Relaxed structures from a DFT study of the aqueous equilibrium [Hf(OH)2(H2O)6]²⁺ + H3PO4 ⇌ [Hf(HPO4)(H2O)6]²⁺ + 2 H2O; ligand, in any protonation state: phosphate

They can include metastable forms and fragments. Learned potentials proposed many of the starting structures.

A dissolved species (13 H, 1 Hf, 10 O and 1 P atoms, charge +2, singlet), relaxed in B3LYP-D4 in a continuum of water:
25
pbc="F F F"
Hf 0.209 -0.072 0.067
O -0.517 1.888 -0.431
P -0.957 1.58 -1.898
O -0.513 0.075 -1.917
O -0.436 2.451 -2.974
O -2.555 1.634 -1.97
O 0.047 1.079 2.029
O -0.458 -2.189 -0.469
O 1.056 -1.351 1.711
O -1.859 -0.359 0.868
O 1.906 -1.169 -0.948
O 2.074 1.167 0.077
H -3.007 1.114 -1.282
H 0.821 1.097 2.617
H -0.232 2.004 1.914
H -0.764 -2.787 0.234
H -1.091 -2.266 -1.203
H 0.6 -1.445 2.565
H 1.457 -2.212 1.505
H -2.318 0.397 1.274
H -2.517 -0.844 0.343
H 1.666 -2.009 -1.376
H 2.497 -0.695 -1.558
H 1.992 2.092 0.365
H 2.9 0.82 0.457

A dissolved species (15 H, 1 Hf, 11 O and 1 P atoms, charge +2, singlet), relaxed in B3LYP-D4 in a continuum of water:
28
pbc="F F F"
Hf -0.477 0.331 0.231
O 1.586 0.139 0.503
P 2.784 -0.813 0.5
O 2.367 -2.126 1.294
O 4.069 -0.303 1.015
O 2.845 -1.236 -1.051
O -0.335 -1.992 0.48
O -1 -0.162 2.091
O -0.427 1.885 -1.428
O 0.267 -0.603 -1.783
O -2.233 1.849 0.556
O -2.345 -0.416 -0.802
O 0.277 2.254 1.242
H -2.226 2.331 1.4
H 1.241 2.215 1.365
H 1.178 -0.971 -1.772
H -1.334 0.508 2.705
H -2.662 0.082 -1.576
H -1.039 2.639 -1.429
H -0.92 -2.305 1.192
H 3.525 -1.888 -1.291
H 0.087 3.121 0.846
H -0.351 1.558 -2.339
H -2.427 -1.358 -1.027
H -3.117 1.448 0.495
H 1.429 -2.368 1.124
H -0.291 -1.238 -2.259
H -0.469 -2.583 -0.28

A dissolved species (13 H, 1 Hf, 10 O and 1 P atoms, charge +2, singlet), relaxed in B3LYP-D4 in a continuum of water:
25
pbc="F F F"
Hf -0.565 -0.674 0.128
O 0.95 0.009 -1.159
P 1.473 1.318 -1.751
O 0.433 2.177 -2.377
O 2.191 1.996 -0.494
O 2.597 1.005 -2.819
O 0.396 0.805 1.552
O -2.417 0.022 1.206
O -1.564 0.974 -1.028
O -0.817 -1.985 1.972
O -1.428 -2.02 -0.922
O 1.276 -1.929 0.46
H 2.495 2.911 -0.628
H 3.349 0.474 -2.499
H -0.142 1.346 2.153
H 1.105 1.379 1.2
H -2.593 -0.179 2.14
H -2.758 0.915 1.032
H -2.409 0.784 -1.469
H -1.001 1.507 -1.654
H -1.669 -2.438 2.096
H -0.565 -1.623 2.839
H -1.883 -2.714 -1.409
H 1.405 -2.469 1.256
H 2.14 -1.592 0.173

A dissolved species (11 H, 1 Hf, 9 O and 1 P atoms, charge +2, singlet), relaxed in B3LYP-D4 in a continuum of water:
22
pbc="F F F"
Hf -0.259 -0.507 0.1
O 1.609 1.438 2.975
P 1.179 1.507 1.473
O 1.708 0.374 0.594
O 1.69 2.919 1.02
O -0.328 1.299 1.387
O -0.325 -1.812 1.497
O 1.289 -1.562 -1.105
O -2.376 0.151 0.257
O -0.344 0.808 -1.72
O -1.453 -1.912 -1.193
H 2.523 1.699 3.195
H 1.637 3.112 0.065
H -0.426 -2.527 2.133
H 2.177 -1.175 -1.182
H 1.089 -2.021 -1.938
H -2.593 1.06 0.523
H -3.064 -0.158 -0.356
H -1.157 1.231 -2.042
H 0.258 0.711 -2.476
H -1.345 -2.869 -1.054
H -1.488 -1.766 -2.154

A dissolved species (15 H, 1 Hf, 11 O and 1 P atoms, charge +2, singlet), relaxed in B3LYP-D4 in a continuum of water:
28
pbc="F F F"
Hf -0.07 0.059 0.176
O 0.569 1.194 -1.536
P 2.024 0.643 -1.682
O 2.017 -0.291 -0.437
O 2.078 -0.268 -3.002
O 3.116 1.639 -1.794
O -0.858 2.243 0.356
O 0.877 -1.522 1.476
O -1.655 -1.571 0.79
O -1.955 0.304 -1.094
O -1.171 0.465 2.165
O 1.312 1.313 1.52
O 0.001 -1.655 -1.395
H 2.259 1.208 1.331
H -1.852 0.884 -1.867
H 0.581 -2.4 -1.165
H -0.685 2.734 -0.465
H -1.6 -2.464 0.416
H 1.847 -1.493 1.529
H -0.841 1.165 2.753
H -1.36 -0.304 2.727
H -0.812 -2.043 -1.76
H -2.489 -0.454 -1.384
H 1.4 -0.97 -2.989
H 1.131 2.267 1.569
H 0.538 -1.7 2.368
H -1.8 2.365 0.562
H -2.6 -1.347 0.834

A dissolved species (15 H, 1 Hf, 11 O and 1 P atoms, charge +2, singlet), relaxed in B3LYP-D4 in a continuum of water:
28
pbc="F F F"
Hf 0.394 -0.29 -0.121
O -1.445 0.468 0.807
P -2.041 1.844 0.592
O -1.019 2.933 1.011
O -2.465 1.978 -0.902
O -3.289 2.159 1.48
O 0.613 -2.115 -1.574
O 1.025 1.613 0.43
O -0.758 0.333 -1.714
O 2.272 -1.425 0.459
O -0.774 -2.078 0.641
O 0.743 -0.335 2.245
O 2.051 0.239 -1.642
H -0.317 -2.908 0.859
H 2.529 -2.22 -0.036
H 1.632 2.042 -0.191
H 0.003 -0.659 2.784
H 1.823 0.435 -2.565
H -0.22 -2.575 -1.774
H -0.51 0.163 -2.633
H -4.116 1.699 1.247
H -1.437 -1.924 1.335
H 1.028 -1.935 -2.434
H 0.93 0.563 2.568
H -1.84 1.337 -1.445
H 2.892 -0.248 -1.655
H 2.355 -1.626 1.407
H -0.059 2.533 0.823

A dissolved species with 12 outer waters (37 H, 1 Hf, 22 O and 1 P atoms, charge +2, singlet), relaxed in B3LYP-D4 in a continuum of water:
61
pbc="F F F"
Hf 0.321 0.322 -0.082
O -0.576 2.304 -0.47
P -1.144 2.013 -1.886
O -0.653 0.531 -2.007
O -0.706 2.966 -2.946
O -2.729 2.002 -1.848
O 0.779 1.679 1.681
O -0.692 -1.643 -0.247
O 1.523 -0.879 1.288
O -1.505 0.345 1.285
O 1.589 -0.979 -1.452
O 2.076 1.48 -0.787
H -3.119 1.282 -1.27
H 1.094 1.33 2.544
H 1.211 2.539 1.48
H -0.799 -2.231 0.547
H -1.468 -1.815 -0.844
H 1.568 -0.663 2.255
H 1.649 -1.875 1.176
H -1.714 1.267 1.602
H -2.321 0.079 0.779
H 1.381 -1.943 -1.529
H 2.567 -0.902 -1.381
H 2.197 2.386 -0.387
H 2.957 1.04 -0.859
O 1.722 -3.482 1.08
H 0.825 -3.624 1.454
H 1.612 -3.659 0.12
O 1.22 -3.666 -1.678
H 0.321 -3.965 -1.889
H 1.799 -4.12 -2.311
O -3.619 -0.013 -0.336
H -3.498 -0.819 -0.897
H -4.538 -0.017 -0.029
O -1.161 -1.122 3.627
H -1.398 -0.561 2.853
H -1.892 -1.033 4.258
O 1.295 0.043 3.777
H 0.427 -0.38 3.987
H 1.873 -0.072 4.546
O -0.908 -3.246 1.918
H -1.638 -3.882 1.946
H -1.062 -2.61 2.658
O 0.674 5.022 -1.652
H 0.219 4.316 -2.17
H 1.259 5.467 -2.284
O 4.18 -0.183 -1.08
H 4.83 -0.08 -1.793
H 4.686 -0.458 -0.298
O -2.136 2.939 1.657
H -1.567 2.986 0.853
H -1.651 3.426 2.34
O 1.981 3.833 0.415
H 2.777 4.336 0.643
H 1.518 4.343 -0.303
O -2.796 -2.099 -1.842
H -3.152 -2.999 -1.9
H -2.407 -1.879 -2.729
O -1.47 -1.15 -3.977
H -0.741 -1.716 -4.272
H -1.066 -0.513 -3.338

A dissolved species with 12 outer waters (37 H, 1 Hf, 22 O and 1 P atoms, charge +2, singlet), relaxed in B3LYP-D4 in a continuum of water:
61
pbc="F F F"
Hf -0.294 0.386 -0.597
O -0.871 2.44 -1.057
P -1.344 2.204 -2.523
O -1.27 0.641 -2.51
O -0.522 2.838 -3.597
O -2.844 2.667 -2.688
O -0.118 1.546 1.357
O -1.261 -1.641 -1.129
O 0.502 -0.998 0.886
O -2.245 0.215 0.473
O 1.167 -0.67 -1.914
O 1.66 1.46 -0.726
H -3.473 2.261 -2.006
H 0.784 1.484 1.797
H -0.291 2.492 1.227
H -0.849 -2.411 -0.708
H -1.333 -1.841 -2.101
H 0.13 -1.082 1.808
H 1.208 -1.682 0.721
H -2.298 0.617 1.379
H -2.623 -0.706 0.599
H 1.12 -1.634 -2.117
H 1.341 -0.163 -2.757
H 1.763 2.331 -0.256
H 2.427 0.902 -0.432
O -0.554 -1.079 3.318
H -1.301 -0.434 3.314
H -0.931 -1.922 3.611
O -3.336 -2.122 1.105
H -2.867 -2.432 1.897
H -3.163 -2.804 0.437
O 2.091 3.672 0.756
H 2.312 3.133 1.542
H 2.904 4.152 0.538
O 2.288 1.418 2.459
H 2.81 0.834 1.867
H 2.153 0.915 3.301
O -2.536 0.847 3.089
H -2.289 1.709 3.46
H -3.43 0.669 3.422
O -1.517 -1.706 -3.803
H -1.42 -0.741 -3.63
H -0.704 -1.963 -4.266
O 1.36 -3.361 -2.165
H 0.56 -3.91 -2.136
H 1.889 -3.716 -2.897
O 1.46 0.862 -4.099
H 2.33 1.283 -4.172
H 0.824 1.605 -3.971
O 2.484 -2.635 0.26
H 2.183 -3.032 -0.591
H 2.738 -3.372 0.835
O 1.584 0.024 4.698
H 0.819 -0.445 4.29
H 2.182 -0.676 4.999
O -4.357 1.497 -0.899
H -3.666 1.045 -0.366
H -4.787 2.114 -0.287
O 3.572 -0.067 0.419
H 4.515 -0.001 0.207
H 3.335 -1.017 0.33

A dissolved species with 12 outer waters (37 H, 1 Hf, 22 O and 1 P atoms, charge +2, singlet), relaxed in B3LYP-D4 in a continuum of water:
61
pbc="F F F"
Hf -0.818 -1.039 -0.496
O -0.07 -0.378 -2.354
P 0.559 0.808 -3.084
O -0.385 1.889 -3.485
O 1.692 1.352 -2.1
O 1.311 0.216 -4.342
O 0.764 0.385 0.279
O -1.991 -0.224 1.234
O -2.124 0.737 -1.144
O -0.24 -2.32 1.272
O -2.196 -2.247 -1.071
O 0.846 -2.382 -1.063
H 1.793 2.375 -1.992
H 1.798 -0.629 -4.106
H 0.613 1.059 1.001
H 1.244 0.837 -0.452
H -1.89 -0.579 2.159
H -2.1 0.752 1.295
H -2.124 1.507 -0.521
H -1.9 1.1 -2.02
H -0.761 -2.227 2.105
H 0.698 -2.156 1.557
H -2.939 -2.826 -1.347
H 1.194 -3.185 -0.588
H 1.368 -2.253 -1.893
O -4.252 -3.839 -1.885
H -4.099 -4.777 -1.687
H -5.085 -3.629 -1.432
O -1.906 2.533 0.826
H -2.595 3.112 1.237
H -1.115 2.545 1.41
O 0.393 2.092 2.283
H 1.09 2.76 2.374
H 0.524 1.456 3.031
O 1.848 3.865 -1.718
H 2.314 4.054 -0.889
H 0.884 4.027 -1.532
O -3.881 4.098 1.856
H -4.086 3.925 2.789
H -3.681 5.047 1.823
O -0.842 3.902 -1.551
H -0.815 3.179 -2.217
H -1.192 3.488 -0.736
O 2.478 -1.918 -3.235
H 2.924 -2.646 -3.693
H 3.167 -1.457 -2.689
O 3.938 -0.304 -1.627
H 3.888 -0.607 -0.707
H 3.218 0.356 -1.711
O 0.808 0.029 4.036
H 1.25 0.146 4.891
H 1.431 -0.485 3.47
O -1.435 -1.4 3.526
H -2.019 -1.68 4.246
H -0.674 -0.907 3.922
O 2.144 -1.342 2.038
H 2.053 -0.687 1.317
H 3.035 -1.716 1.966
O 1.815 -4.571 0.116
H 2.756 -4.483 0.339
H 1.378 -4.738 0.967

A dissolved species with 12 outer waters (37 H, 1 Hf, 22 O and 1 P atoms, charge +2, singlet), relaxed in B3LYP-D4 in a continuum of water:
61
pbc="F F F"
Hf -0.226 -0.964 0.04
O 1.119 -0.563 -1.498
P 1.707 0.679 -2.197
O 0.656 1.607 -2.729
O 2.633 1.35 -1.107
O 2.625 0.188 -3.366
O 1.245 0.3 1.151
O -1.633 0.285 1.248
O -1.384 0.366 -1.324
O -0.478 -2.012 2.022
O -1.416 -2.415 -0.701
O 1.387 -2.511 0.234
H 2.547 2.368 -0.914
H 3.209 -0.633 -3.175
H 0.965 1.052 1.761
H 1.942 0.663 0.563
H -1.477 0.252 2.229
H -1.656 1.261 1.013
H -2.261 0.006 -1.638
H -0.896 0.81 -2.054
H -1.363 -2.491 2.075
H -0.44 -1.418 2.806
H -1.687 -3.191 -0.189
H 1.207 -3.195 0.898
H 1.697 -2.973 -0.602
O -3.583 -1.056 -1.798
H -2.93 -1.757 -1.572
H -4.036 -0.926 -0.938
O -2.836 -3.193 1.982
H -3.19 -3.493 2.833
H -3.432 -2.464 1.685
O -4.153 -0.964 0.973
H -4.866 -0.539 1.474
H -3.359 -0.403 1.111
O 0.514 2.296 2.693
H 1.256 2.941 2.644
H -0.21 2.672 2.14
O -1.5 2.898 0.893
H -1.096 3.233 0.049
H -2.293 3.431 1.05
O -0.749 0.096 3.787
H -1.291 0.188 4.585
H -0.216 0.917 3.708
O 2.413 3.808 -0.531
H 1.465 3.981 -0.74
H 2.498 3.904 0.445
O -0.212 3.737 -1.325
H 0.045 2.971 -1.902
H -0.627 4.391 -1.908
O -0.333 -3.186 -3.128
H -0.813 -3.952 -3.476
H -0.799 -2.943 -2.291
O 2.09 -3.629 -2.055
H 1.222 -3.546 -2.539
H 2.3 -4.576 -2.033
O 4.018 -1.924 -2.948
H 4.655 -1.815 -2.224
H 3.361 -2.59 -2.622
O 2.634 4.022 2.253
H 3.49 3.72 2.6
H 2.54 4.932 2.579
